Relaxed surfaces of Sb17Ga3In (P3m1)

Miller indices refer to the conventional cell with roughly a = 4.3 Å, c = 38.5 Å. A slab's termination, or an adsorbate's site, needn't be the most stable one. Unless it was free, the lattice is the bulk crystal's, which may come from another functional.

A (0001) slab (3 Ga, 1 In and 17 Sb atoms), relaxed in r2SCAN+rVV10 with the first 15 atoms held:
21
Lattice="4.3459 0 0 -2.173 3.7637 0 0 0 50.5037" pbc="T T F"
Sb 0 2.509 12.398
Sb 2.173 1.255 14.598
Sb 0 0 16.118
Sb 0 2.509 18.309
Sb 2.173 1.255 19.837
Sb 0 0 21.964
Sb 0 2.509 23.511
In 2.173 1.255 25.459
Sb 0 0 27.429
Ga 0 2.509 28.459
Sb 0 2.509 31.13
Ga 2.173 1.255 31.992
Sb 2.173 1.255 34.659
Ga 0 0 35.513
Sb 0 0 38.207
Sb 0 2.509 7.092
Sb 2.173 1.255 8.596
Sb 0 0 10.895
Sb 0 2.509 39.642
Sb 2.173 1.255 41.873
Sb 0 0 43.36

A (01-16) slab (12 Ga, 4 In and 68 Sb atoms), relaxed in r2SCAN+rVV10 with the first 31 atoms held:
84
Lattice="4.3459 0 0 0 44.4623 0 0 0 27.3054" pbc="T T F"
Ga 2.173 8.802 11.444
Sb 2.173 3.752 11.509
Sb 2.173 33.347 11.537
Sb 0 30.822 11.569
Sb 0 35.3 11.841
Sb 2.173 37.77 11.842
Sb 0 39.739 12.137
Ga 0 5.131 12.152
In 2.173 42.055 12.228
Sb 0 44.388 12.308
Ga 2.173 1.451 12.866
Sb 0 13.034 13.318
Sb 2.173 14.94 13.651
Sb 0 17.405 13.654
Sb 2.173 9.34 14.04
Sb 2.173 19.362 13.957
Sb 0 21.84 13.952
Sb 0 26.308 14.23
Sb 2.173 23.793 14.257
Sb 2.173 28.255 14.539
Sb 0 30.788 14.502
Ga 0 10.714 14.686
Sb 0 5.663 14.751
Sb 2.173 32.734 14.811
Sb 0 35.258 14.779
Sb 2.173 37.212 15.084
Sb 0 39.681 15.084
Ga 2.173 7.043 15.394
Sb 2.173 41.651 15.379
In 0 43.966 15.47
Sb 2.173 1.838 15.551
Sb 0 13.1 7.236
Sb 2.173 5.34 7.333
Sb 2.173 14.975 7.457
Sb 0 17.744 7.538
Sb 2.173 19.597 7.77
Sb 0 22.307 7.809
Sb 0 1.821 7.992
Sb 2.173 24.187 8.09
Sb 0 26.9 8.123
Ga 0 6.184 8.506
Sb 2.173 28.768 8.459
Sb 0 31.357 8.565
Sb 2.173 33.238 8.647
Sb 0 35.885 8.827
Ga 2.173 3.098 8.883
Sb 2.173 37.774 8.928
In 0 40.415 9.103
Sb 2.173 42.549 9.331
Sb 2.173 10.658 9.54
Ga 0 44.234 9.602
Sb 0 12.477 10.109
Sb 2.173 15.191 10.355
Sb 0 17.129 10.44
Sb 2.173 19.791 10.702
Sb 0 21.723 10.669
Sb 0 7.415 10.842
Sb 2.173 24.349 10.991
Sb 0 26.283 10.988
Sb 2.173 28.871 11.385
Ga 0 3.364 16.084
Sb 2.173 14.914 16.589
Sb 0 16.809 16.795
Sb 0 21.343 16.904
Sb 2.173 19.429 16.969
Sb 0 25.828 17.121
Sb 0 11.656 17.216
Sb 2.173 23.939 17.184
Sb 2.173 28.42 17.486
Sb 0 30.289 17.455
Sb 2.173 32.89 17.735
Sb 0 34.766 17.755
Sb 2.173 7.723 18.022
Ga 0 9.225 18.015
Sb 2.173 37.332 18.013
Sb 0 39.21 18.125
Sb 2.173 41.689 18.294
In 2.173 1.214 18.555
Ga 2.173 5.158 18.58
Ga 2.173 12.867 18.586
Sb 0 43.561 18.697
Sb 0 3.698 18.805
Sb 0 16.952 19.748
Sb 2.173 18.83 19.894

A (01-12) slab (9 Ga, 3 In and 51 Sb atoms), relaxed in r2SCAN+rVV10 with the first 24 atoms held:
63
Lattice="4.3459 0 0 0 39.0334 0 0 0 25.1389" pbc="T T F"
Sb 2.173 12.179 10.583
In 2.173 36.775 10.863
Sb 0 29.517 11.011
Sb 2.173 21.983 11.213
Sb 0 14.503 11.405
Sb 0 38.949 11.714
Sb 2.173 31.258 11.947
Sb 2.173 3.79 12.232
Sb 0 23.717 12.151
Sb 2.173 16.248 12.34
Ga 2.173 1.169 12.747
Sb 0 7.494 12.782
Sb 0 33.587 12.768
Sb 2.173 26.118 12.957
Sb 0 18.587 13.159
Ga 0 4.877 13.296
Sb 2.173 11.218 13.329
Sb 2.173 35.347 13.701
Ga 2.173 8.575 13.848
Sb 0 27.851 13.895
Sb 2.173 20.328 14.095
Sb 0 12.905 14.276
In 0 37.501 14.556
Sb 2.173 30.243 14.704
In 0 36.42 7.172
Sb 2.173 28.448 7.441
Sb 0 20.886 7.66
Sb 2.173 13.482 7.884
Sb 0 30.215 8.149
Sb 2.173 22.664 8.342
Sb 2.173 38.331 8.341
Sb 0 3.317 8.418
Sb 0 15.22 8.557
Sb 2.173 6.977 8.914
Ga 0 0.777 9.083
Sb 2.173 32.749 9.268
Sb 0 10.583 9.464
Sb 0 25.171 9.48
Ga 2.173 4.379 9.579
Sb 2.173 17.67 9.685
Sb 0 34.554 9.786
Sb 2.173 27.01 9.99
Ga 0 7.91 10.135
Sb 0 19.505 10.226
Sb 0 22.844 15.125
Sb 2.173 0.659 15.443
Sb 2.173 15.288 15.372
Sb 0 32.038 15.394
Sb 2.173 24.68 15.631
Ga 0 2.104 15.79
Sb 0 17.131 15.872
Sb 0 4.719 16.057
Ga 2.173 6.123 16.517
Sb 2.173 34.523 16.537
Sb 2.173 8.695 16.558
Sb 0 27.2 16.758
Sb 2.173 19.681 16.968
Sb 0 12.05 17.109
Sb 0 36.267 17.224
Sb 2.173 28.995 17.369
Sb 0 21.444 17.688
Sb 2.173 13.763 17.927
Ga 0 9.41 18.184

A (11-23) slab (15 Ga, 5 In and 85 Sb atoms), relaxed in r2SCAN+rVV10 with the first 42 atoms held:
105
Lattice="7.5274 0 0 3.7637 38.8515 0 0 0 25.8811" pbc="T T F"
Sb 10.036 27.954 10.841
Sb 2.509 2.106 10.85
Ga 5.018 2.955 10.995
Sb 6.273 16.608 11.114
Sb 5.018 29.46 11.097
Sb 5.018 5.585 11.442
Sb 8.782 18.114 11.37
Sb 7.527 31.557 11.454
Ga 7.527 6.427 11.586
Sb 3.764 20.263 11.736
Sb 10.036 33.082 11.714
Sb 7.527 9.083 12.038
Sb 6.273 21.762 11.991
In 5.018 35.003 12.041
Sb 2.509 10.534 12.285
Sb 8.782 23.931 12.361
Sb 7.527 36.944 12.371
Ga 10.036 37.96 12.544
Sb 5.018 12.626 12.641
Sb 3.764 25.429 12.616
Sb 7.527 14.137 12.898
Sb 6.273 1.741 12.992
Sb 6.273 27.589 12.983
Ga 1.255 2.591 13.137
Sb 8.782 29.095 13.24
Sb 2.509 16.243 13.256
Sb 5.018 17.749 13.513
Sb 1.255 5.22 13.584
Sb 3.764 31.192 13.596
Ga 3.764 6.062 13.728
Sb 7.527 19.898 13.878
Sb 6.273 32.717 13.856
Sb 2.509 21.397 14.134
Sb 3.764 8.718 14.18
In 8.782 34.638 14.183
Sb 6.273 10.17 14.427
Sb 5.018 23.567 14.503
Sb 3.764 36.579 14.513
Ga 6.273 37.595 14.686
Sb 1.255 12.261 14.783
Sb 7.527 25.064 14.758
Sb 3.764 13.772 15.04
Sb 7.616 32.212 7.351
Sb 10.057 33.672 7.384
Sb 3.627 20.971 7.688
Sb 5.954 22.545 7.822
In 5.091 35.776 7.79
Sb 8.813 24.761 8.073
Sb 7.697 37.616 8.15
Sb 4.823 13.407 8.427
Sb 3.566 26.369 8.514
Sb 6.118 2.771 8.558
Sb 7.179 14.923 8.828
Sb 6.346 28.372 8.787
Ga 5.999 0.185 8.959
Sb 2.461 17.064 9.013
Sb 8.68 30.004 9.013
Sb 1.099 6.249 9.161
Sb 3.798 31.981 9.319
Sb 4.706 18.817 9.36
Ga 0.9 3.649 9.471
Sb 7.471 20.798 9.538
Sb 3.421 9.771 9.648
Sb 6.273 33.49 9.553
In 9.002 35.362 9.581
Sb 2.245 22.521 9.74
Sb 5.003 24.329 10.034
Ga 3.392 7.159 10.107
Sb 5.862 11.228 10.119
Sb 7.399 25.973 10.257
Sb 3.836 37.345 10.26
Ga 6.394 38.31 10.368
Sb 8.708 13.089 10.473
Sb 3.504 14.796 10.552
Sb 2.522 1.359 15.116
Sb 2.728 26.902 15.161
Ga 5.04 2.214 15.316
Sb 5.057 28.61 15.388
Sb 6.498 15.567 15.64
Sb 5.064 4.854 15.7
Sb 8.813 17.272 15.716
Sb 7.866 30.493 15.664
Sb 9.981 32.404 15.823
Ga 7.609 5.613 15.933
Sb 4.081 19.181 15.905
Sb 6.164 21.111 16.082
Sb 7.475 8.266 16.274
In 5.118 34.21 16.291
Ga 9.726 37.769 16.266
Sb 8.941 23.038 16.38
Sb 7.655 36.167 16.458
Sb 2.474 9.634 16.561
Sb 3.697 24.654 16.806
Ga 0.919 2.289 16.962
Sb 6.567 26.801 17.069
Sb 5.034 11.782 17.182
Sb 7.477 13.249 17.163
Sb 2.824 15.421 17.334
Sb 8.895 28.321 17.331
Sb 6.118 1.201 17.543
Ga 3.443 5.758 17.531
Sb 5.122 17.049 17.667
Sb 1.148 4.628 18.162
Sb 6.178 9.427 18.522
Sb 3.66 8.08 18.74

A (0001) slab (3 Ga, 1 In and 17 Sb atoms), relaxed in r2SCAN+rVV10 with the first 15 atoms held:
21
Lattice="4.3459 0 0 -2.173 3.7637 0 0 0 50.5132" pbc="T T F"
Sb 0 0 12.634
Ga 0 2.509 13.665
Sb 0 2.509 16.336
Ga 2.173 1.255 17.197
Sb 2.173 1.255 19.864
Ga 0 0 20.719
Sb 0 0 23.413
Sb 0 2.509 24.885
Sb 2.173 1.255 27.007
Sb 0 0 28.54
Sb 0 2.509 30.677
Sb 2.173 1.255 32.204
Sb 0 0 34.384
Sb 0 2.509 35.905
Sb 2.173 1.255 38.105
Sb 0 0 7.162
Sb 0 2.509 8.662
In 2.173 1.255 10.68
Sb 0 0 39.607
Sb 0 2.509 41.901
Sb 2.173 1.255 43.405

A (01-19) slab (12 Ga, 4 In and 68 Sb atoms), relaxed in r2SCAN+rVV10 with the first 28 atoms held:
84
Lattice="4.3459 0 0 -2.173 51.1305 0 0 0 25.7168" pbc="T T F"
Ga 2.173 41.186 10.949
Sb 0 20.153 11.128
Sb 2.173 18.184 11.195
Sb 0 15.705 11.713
Sb 2.173 13.734 11.78
Sb 0 45.678 12.002
Sb 2.173 36.106 12.093
Sb 0 11.271 12.285
Ga 0 37.709 12.349
Sb 2.173 9.295 12.357
Ga 2.173 47.149 12.375
In 0 33.8 12.457
Sb 0 6.863 12.833
Sb 2.173 31.509 12.809
Sb 2.173 4.884 12.908
Sb 0 29.519 12.893
Sb 2.173 0.53 13.41
Sb 0 2.464 13.374
Sb 0 25.119 13.435
Sb 2.173 27.095 13.363
Sb 2.173 42.203 13.4
Ga 0 43.68 13.768
Sb 2.173 22.647 13.947
Sb 0 20.677 14.014
Sb 2.173 18.198 14.532
Sb 0 16.228 14.6
Sb 2.173 48.171 14.821
Sb 0 38.599 14.912
Sb 2.173 26.672 7.223
Sb 0 24.777 7.324
Sb 2.173 37.092 7.466
Sb 0 46.305 7.693
Sb 2.173 21.977 7.805
Sb 2.173 48.172 7.887
Sb 0 20.133 8.093
Sb 2.173 17.496 8.357
Ga 0 38.138 8.541
Sb 0 15.654 8.697
Sb 2.173 13.053 8.941
Sb 2.173 43.012 9.036
Sb 0 11.205 9.328
Sb 2.173 8.602 9.505
Sb 0 33.717 9.522
Ga 2.173 35.413 9.533
Ga 0 44.423 9.627
Sb 0 6.757 9.719
In 2.173 31.562 9.701
Sb 0 29.169 9.883
Sb 2.173 4.252 10.097
Sb 2.173 27.248 10.075
Sb 0 2.349 10.322
Sb 0 24.654 10.267
Sb 2.173 22.749 10.602
Sb 2.173 49.091 10.612
Sb 0 51.009 10.593
Sb 0 39.7 10.652
Sb 2.173 13.634 15.108
Ga 2.173 40.165 15.14
Sb 0 34.12 15.333
Ga 0 49.658 15.33
Sb 0 11.736 15.464
Sb 2.173 9.143 15.626
Sb 2.173 32.137 15.671
Sb 0 7.232 15.788
Sb 0 29.726 16.023
Ga 2.173 45.858 16.003
In 2.173 36.291 16.115
Sb 2.173 27.848 16.175
Sb 0 3.073 16.339
Sb 0 25.217 16.399
Sb 0 44.47 16.403
Sb 2.173 4.89 16.661
Sb 2.173 23.363 16.771
Sb 0 20.742 17.032
Ga 0 41.873 17.333
Sb 2.173 18.899 17.365
Ga 0 0.731 17.49
Sb 0 16.259 17.636
Sb 2.173 14.413 17.906
In 0 37.889 17.881
Sb 2.173 40.447 17.877
Sb 0 50.414 17.865
Sb 0 11.62 18.408
Sb 2.173 9.723 18.475

A (01-16) slab (12 Ga, 4 In and 68 Sb atoms), relaxed in r2SCAN+rVV10 with the first 38 atoms held:
84
Lattice="4.3459 0 0 0 44.4623 0 0 0 26.8559" pbc="T T F"
Sb 2.173 19.928 11.046
Sb 0 7.429 11.134
Sb 0 17.45 11.051
Sb 2.173 24.396 11.324
Sb 0 21.881 11.351
Sb 0 26.343 11.633
Sb 2.173 28.876 11.596
Sb 2.173 3.752 11.845
Ga 2.173 8.802 11.78
Sb 0 30.822 11.905
Sb 2.173 33.347 11.873
Sb 0 35.3 12.178
Sb 2.173 37.77 12.178
Ga 0 5.131 12.488
Sb 0 39.739 12.473
In 2.173 42.055 12.564
Sb 0 44.388 12.644
Ga 2.173 1.451 13.202
Sb 0 13.034 13.654
Sb 2.173 14.94 13.987
Sb 0 17.405 13.99
Sb 2.173 19.362 14.293
Sb 0 21.84 14.288
Sb 2.173 9.34 14.376
Sb 2.173 23.793 14.593
Sb 0 26.308 14.567
Sb 0 30.788 14.838
Sb 2.173 28.255 14.875
Ga 0 10.714 15.023
Sb 0 5.663 15.087
Sb 2.173 32.734 15.147
Sb 0 35.258 15.115
Sb 2.173 37.212 15.42
Sb 0 39.681 15.42
Ga 2.173 7.043 15.73
Sb 2.173 41.651 15.715
In 0 43.966 15.806
Sb 2.173 1.838 15.887
Sb 0 8.786 6.953
Sb 2.173 10.581 7.492
Sb 0 13.404 7.554
Sb 2.173 5.404 7.698
Sb 2.173 15.268 7.884
Sb 0 17.911 8.068
Sb 2.173 19.787 8.126
Sb 0 1.883 8.334
Sb 0 22.382 8.365
Sb 2.173 24.255 8.409
Ga 0 6.635 8.586
Sb 0 26.863 8.648
Sb 2.173 28.737 8.687
Sb 0 31.362 8.919
Sb 2.173 33.239 8.968
Ga 2.173 3.191 9.2
Sb 0 35.893 9.171
Sb 2.173 37.782 9.264
In 0 40.453 9.436
Sb 2.173 42.585 9.667
Ga 0 44.279 9.93
Sb 2.173 11.029 10.317
Sb 0 12.941 10.517
Sb 2.173 15.485 10.808
Ga 0 3.363 16.429
Sb 2.173 14.948 16.926
Sb 0 16.81 17.047
Sb 2.173 19.446 17.217
Sb 0 21.311 17.289
Sb 0 11.642 17.544
Sb 2.173 23.921 17.51
Sb 0 25.791 17.554
Sb 2.173 28.399 17.789
Sb 0 30.274 17.821
Sb 2.173 32.881 18.061
Sb 0 34.758 18.101
Ga 0 9.199 18.298
Sb 2.173 37.328 18.344
Sb 2.173 7.71 18.371
Sb 0 39.205 18.47
Sb 2.173 41.679 18.627
In 2.173 1.195 18.878
Ga 2.173 5.134 18.926
Ga 2.173 12.851 18.878
Sb 0 43.552 19.045
Sb 0 3.681 19.156

A (10-13) slab (9 Ga, 3 In and 51 Sb atoms), relaxed in r2SCAN+rVV10 with the first 23 atoms held:
63
Lattice="4.3459 0 0 2.173 39.9303 0 0 0 24.8152" pbc="T T F"
Ga 4.346 36.225 10.425
In 2.173 32.993 10.78
Sb 4.346 29.285 10.995
Ga 4.346 3.415 11.216
Sb 2.173 25.425 11.165
Sb 4.346 38.787 11.18
Sb 4.346 21.511 11.319
Sb 2.173 17.587 11.47
Sb 4.346 13.676 11.625
Sb 2.173 9.802 11.791
Sb 4.346 6 11.978
Sb 4.346 34.527 12.54
Sb 2.173 30.414 12.636
Ga 2.173 39.258 12.627
Sb 4.346 26.535 12.8
Sb 2.173 22.614 12.952
Sb 4.346 18.691 13.104
Sb 2.173 14.787 13.261
Sb 4.346 1.886 13.381
Sb 4.346 10.917 13.428
Sb 2.173 7.057 13.598
Ga 2.173 35.161 14.035
In 4.346 31.928 14.39
Sb 2.171 30.129 7.333
Sb 4.345 26.315 7.46
Sb 2.172 22.465 7.626
In 4.346 34.479 7.598
Sb 2.175 39.232 7.675
Sb 4.346 11.346 7.807
Sb 2.173 14.935 7.838
Sb 4.346 18.651 7.763
Sb 2.174 7.675 7.902
Sb 2.175 36.447 8.726
Sb 4.343 31.387 8.759
Ga 2.175 0.272 8.936
Sb 2.171 27.577 8.924
Sb 4.345 23.767 9.075
Sb 2.173 19.934 9.232
Sb 4.347 8.929 9.356
Sb 2.173 12.472 9.387
Sb 4.346 16.156 9.351
Sb 2.173 3.071 9.689
Ga 2.174 5.873 9.907
Sb 2.172 37.687 14.693
Sb 2.173 27.982 14.89
Ga 2.173 1.879 14.954
Sb 4.348 24.199 15.067
Sb 2.174 20.333 15.21
Sb 4.347 16.436 15.364
Sb 2.173 12.537 15.527
Sb 2.171 4.779 15.583
Sb 4.345 8.639 15.644
Sb 4.346 29.383 16.184
Ga 4.345 37.974 16.197
Sb 2.174 33.717 16.254
Sb 2.174 25.482 16.522
Sb 4.348 21.639 16.647
Ga 4.347 35.404 16.673
Sb 2.173 17.758 16.795
Sb 4.347 13.86 16.962
Sb 4.344 5.931 17.086
Sb 2.172 9.946 17.098
Sb 2.172 0.491 17.217

A (01-18) slab (12 Ga, 4 In and 68 Sb atoms), relaxed in r2SCAN+rVV10 with the first 27 atoms held:
84
Lattice="4.3459 0 0 0 48.7188 0 0 0 26.0712" pbc="T T F"
Sb 2.173 10.456 11.07
Sb 0 12.437 11.109
Ga 2.173 46.811 11.215
Sb 2.173 6.08 11.318
Sb 0 8.013 11.395
Sb 2.173 41.673 12.062
In 0 39.35 12.293
Ga 0 43.259 12.412
Sb 0 2.515 12.525
Sb 0 35.051 12.481
Sb 2.173 37.042 12.511
Sb 0 30.627 12.767
Sb 2.173 32.603 12.809
Ga 2.173 3.962 12.984
Sb 0 26.159 13.088
Sb 2.173 28.129 13.135
Sb 0 21.683 13.415
Sb 2.173 23.654 13.461
Sb 0 17.218 13.734
Sb 2.173 47.684 13.72
Sb 2.173 19.194 13.776
Sb 0 12.783 14.029
Sb 2.173 14.763 14.068
Ga 0 0.418 14.174
Sb 0 8.406 14.277
Sb 2.173 10.339 14.354
Sb 0 43.999 15.021
Sb 0 21.651 7.264
Sb 2.173 23.549 7.381
Sb 0 16.961 7.546
Sb 2.173 42.871 7.521
Sb 2.173 18.856 7.586
Sb 2.173 14.3 7.923
Sb 0 12.443 8.054
Sb 2.173 9.8 8.234
Sb 0 3.39 8.257
Sb 0 7.93 8.268
Sb 2.173 5.244 8.564
Ga 0 43.859 8.65
Sb 0 39.389 9.344
Sb 2.173 0.037 9.413
In 2.173 37.195 9.441
Ga 2.173 41.05 9.465
Sb 0 34.633 9.603
Sb 2.173 32.747 9.659
Sb 0 30.151 9.84
Ga 0 1.406 10.089
Sb 0 25.76 10.084
Sb 2.173 28.293 10.068
Sb 0 21.318 10.175
Sb 2.173 23.878 10.278
Sb 2.173 19.405 10.435
Sb 0 16.838 10.49
Sb 2.173 14.932 10.772
Sb 0 45.341 10.819
Sb 0 39.443 15.412
Ga 2.173 45.611 15.381
Sb 2.173 4.856 15.495
Sb 2.173 37.466 15.624
Sb 0 34.966 15.714
In 2.173 41.777 15.675
Sb 0 30.535 15.814
Sb 2.173 33.061 15.807
Ga 0 6.292 15.993
Sb 2.173 28.681 16.061
Sb 0 26.089 16.161
Sb 0 21.582 16.34
Sb 2.173 24.234 16.336
Sb 0 1.504 16.641
Sb 0 17.113 16.688
Sb 2.173 19.717 16.655
Sb 2.173 15.248 16.966
Sb 2.173 10.921 17.249
Sb 0 12.76 17.247
Ga 2.173 2.915 17.457
Ga 0 47.818 17.621
Sb 2.173 46.337 18.007
Ga 2.173 8.43 18.144
In 0 43.903 18.155
Sb 0 39.856 18.345
Sb 0 7.046 18.572
Sb 0 35.342 18.597
Sb 2.173 37.242 18.611
Sb 2.173 41.747 18.732

A (01-15) slab (12 Ga, 4 In and 68 Sb atoms), relaxed in r2SCAN+rVV10 with the first 33 atoms held:
84
Lattice="4.3459 0 0 -2.173 42.6741 0 0 0 27.6921" pbc="T T F"
Sb 2.173 12.27 11.448
Sb 2.173 34.655 11.632
Sb 2.173 0.479 11.65
Sb 0 14.198 11.898
In 0 36.957 11.899
Ga 2.173 5.519 11.969
Sb 2.173 16.669 12.082
Sb 2.173 39.278 12.156
Ga 0 1.806 12.396
Sb 0 18.594 12.534
Sb 2.173 21.103 12.699
Ga 0 40.756 12.828
Sb 0 23.021 13.154
Sb 2.173 25.55 13.31
Sb 0 27.466 13.766
Sb 2.173 29.986 13.926
Sb 0 9.597 14.159
Sb 0 31.911 14.378
Sb 2.173 5.859 14.598
Sb 2.173 11.472 14.636
Sb 2.173 34.373 14.566
Sb 0 13.929 14.826
Sb 0 2.139 15.028
Sb 0 36.314 15.01
Ga 0 7.179 15.347
Sb 2.173 15.858 15.276
In 2.173 38.617 15.277
Sb 0 18.329 15.46
Sb 0 40.937 15.534
Ga 2.173 3.465 15.774
Sb 2.173 20.253 15.912
Sb 0 22.763 16.077
Ga 2.173 42.416 16.206
Sb 0.001 5.875 7.14
Sb 2.173 26.34 7.399
Sb 2.173 2.437 7.632
Sb 0 28.208 7.66
Sb 2.174 7.621 7.823
Sb 2.174 31.115 7.941
Sb 2.173 41.561 7.992
Sb -0.001 10.419 8.09
Sb 0.001 32.968 8.349
Sb 2.172 12.265 8.527
Ga 0 3.605 8.601
In 2.172 35.605 8.64
Ga 2.173 0.119 8.969
Sb -0.001 14.891 8.959
Sb -0.001 37.716 9.069
Sb 2.172 16.757 9.159
Ga 2.172 39.394 9.444
Sb 0 19.326 9.581
Sb 2.172 21.191 9.786
Sb 0 23.767 10.136
Sb 2.173 25.667 10.263
Sb 0 28.263 10.6
Sb 2.173 7.853 10.674
Sb 2.173 30.22 10.78
Sb 0 9.747 11.015
Sb 0 4.203 11.202
Sb 0 32.729 11.291
Sb 2.172 24.709 16.39
Sb 0 27.33 16.851
Sb 2.173 29.271 17.072
Sb 0.001 31.841 17.412
Sb 2.173 11.264 17.56
Sb 2.175 33.726 17.651
Sb 0 13.115 17.82
Sb 0 7.93 17.927
Sb 0 36.146 17.925
Sb 2.173 15.732 18.204
Sb 0.001 17.59 18.402
Sb 2.173 3.946 18.454
Ga 0 5.436 18.492
Sb 2.174 37.976 18.509
In 0.001 40.083 18.46
Ga 2.173 1.334 18.812
Sb 2.172 20.17 18.839
Sb 2.173 42.536 18.942
Sb 0 22.053 18.98
Ga 2.173 9.03 19.353
Sb 2.173 24.669 19.37
Sb 0 26.513 19.695
Sb 2.173 29.295 20.03
Sb 0 31.161 20.262

A (01-13) slab (9 Ga, 3 In and 51 Sb atoms), relaxed in r2SCAN+rVV10 with the first 24 atoms held:
63
Lattice="4.3459 0 0 -2.173 39.9303 0 0 0 25.4685" pbc="T T F"
Sb 2.173 32.478 10.78
Sb 2.173 22.593 11.078
Sb 2.173 13.349 11.188
Sb 0 34.316 11.546
Sb 0 25.058 11.66
Sb 0 15.174 11.958
In 2.173 36.54 12.198
Sb 2.173 26.871 12.433
Sb 2.173 17.578 12.557
Sb 0 38.784 12.845
Sb 0 2.758 13.002
Sb 0 29.327 13.017
Sb 2.173 6.498 13.207
Sb 0 19.398 13.328
Sb 0 10.257 13.407
Ga 0 0.197 13.757
Sb 2.173 31.147 13.788
Sb 2.173 21.844 13.915
Ga 2.173 3.94 13.961
Ga 0 7.672 14.169
Sb 2.173 12.023 14.194
Sb 0 33.542 14.39
Sb 0 23.657 14.688
Sb 0 14.413 14.798
Sb 0 31.312 7.297
Sb 0 11.992 7.769
Sb 2.173 33.119 7.899
Sb 2.173 13.788 8.295
Sb 2.173 23.655 8.31
Sb 0 25.492 8.756
In 0 35.68 8.768
Sb 2.173 1.794 9.122
Sb 0 16.426 9.226
Sb 0 5.407 9.417
Sb 2.173 8.913 9.36
Sb 2.173 18.254 9.626
Sb 2.173 28.118 9.618
Sb 2.173 37.728 9.557
Sb 0 30.005 9.955
Ga 0 39.354 10.194
Ga 0 2.88 10.275
Sb 0 10.539 10.346
Ga 2.173 6.451 10.527
Sb 0 20.755 10.501
Sb 2.173 35.411 14.945
Sb 2.173 16.234 15.426
Sb 2.173 26.285 15.462
In 0 37.557 15.733
Sb 0 28.158 15.82
Sb 0 18.786 16.276
Sb 2.173 39.837 16.529
Ga 2.173 1.375 16.658
Sb 2.173 3.999 16.709
Sb 2.173 20.608 16.674
Sb 2.173 30.777 16.712
Sb 0 8.01 16.857
Ga 0 5.447 17.04
Sb 2.173 11.435 17.1
Sb 0 32.59 17.229
Sb 0 13.238 17.631
Sb 0 23.271 17.594
Sb 2.173 25.097 18.132
Ga 2.173 8.891 18.4

A (01-18) slab (12 Ga, 4 In and 68 Sb atoms), relaxed in r2SCAN+rVV10 with the first 31 atoms held:
84
Lattice="4.3459 0 0 0 48.7188 0 0 0 25.8954" pbc="T T F"
Sb 2.173 10.456 10.743
Sb 0 12.437 10.782
Ga 2.173 46.811 10.888
Sb 2.173 6.08 10.991
Sb 0 8.013 11.068
Sb 2.173 41.673 11.735
In 0 39.35 11.966
Ga 0 43.259 12.084
Sb 0 2.515 12.198
Sb 0 35.051 12.153
Sb 2.173 37.042 12.184
Sb 0 30.627 12.44
Sb 2.173 32.603 12.482
Ga 2.173 3.962 12.656
Sb 0 26.159 12.76
Sb 2.173 28.129 12.808
Sb 0 21.683 13.088
Sb 2.173 23.654 13.134
Sb 0 17.218 13.406
Sb 2.173 19.194 13.448
Sb 2.173 47.684 13.393
Sb 0 12.783 13.702
Sb 2.173 14.763 13.741
Ga 0 0.418 13.846
Sb 0 8.406 13.95
Sb 2.173 10.339 14.027
Sb 0 43.999 14.694
In 2.173 41.676 14.925
Ga 2.173 45.585 15.043
Sb 2.173 37.377 15.112
Sb 2.173 4.841 15.157
Sb 2.173 42.861 7.197
Sb 0 17.147 7.291
Sb 2.173 19.041 7.357
Sb 2.173 14.353 7.593
Sb 0 12.49 7.731
Sb 0 3.394 7.929
Sb 0 7.946 7.938
Sb 2.173 9.815 7.906
Sb 2.173 5.25 8.238
Ga 0 43.855 8.321
Sb 0 39.372 9.012
Sb 2.173 0.039 9.083
In 2.173 37.166 9.106
Ga 2.173 41.016 9.113
Sb 0 34.644 9.25
Sb 2.173 32.755 9.509
Sb 0 30.099 9.57
Sb 2.173 28.237 9.72
Ga 0 1.41 9.763
Sb 0 25.647 9.832
Sb 0 21.277 10.086
Sb 2.173 23.797 10.078
Sb 0 16.862 10.226
Sb 2.173 19.396 10.258
Sb 2.173 14.946 10.44
Sb 0 45.34 10.477
Sb 0 39.36 15.016
Sb 0 34.929 15.475
Sb 0 30.458 15.636
Ga 0 6.278 15.654
Sb 2.173 33.001 15.671
Sb 0 26.044 15.812
Sb 2.173 28.573 15.814
Sb 2.173 24.194 16.062
Sb 0 21.607 16.183
Sb 0 1.524 16.304
Sb 2.173 19.749 16.322
Sb 0 17.121 16.387
Sb 2.173 15.249 16.622
Sb 2.173 10.906 16.916
Sb 0 12.748 16.913
Ga 2.173 2.933 17.173
Ga 0 47.825 17.244
Sb 2.173 46.344 17.662
Ga 2.173 8.411 17.803
In 0 43.954 17.826
Sb 0 39.851 17.93
Sb 2.173 41.747 17.986
Sb 0 7.028 18.236
Sb 2.173 37.378 18.232
Sb 0 35.508 18.319
Sb 0 30.816 18.535
Sb 2.173 32.714 18.6
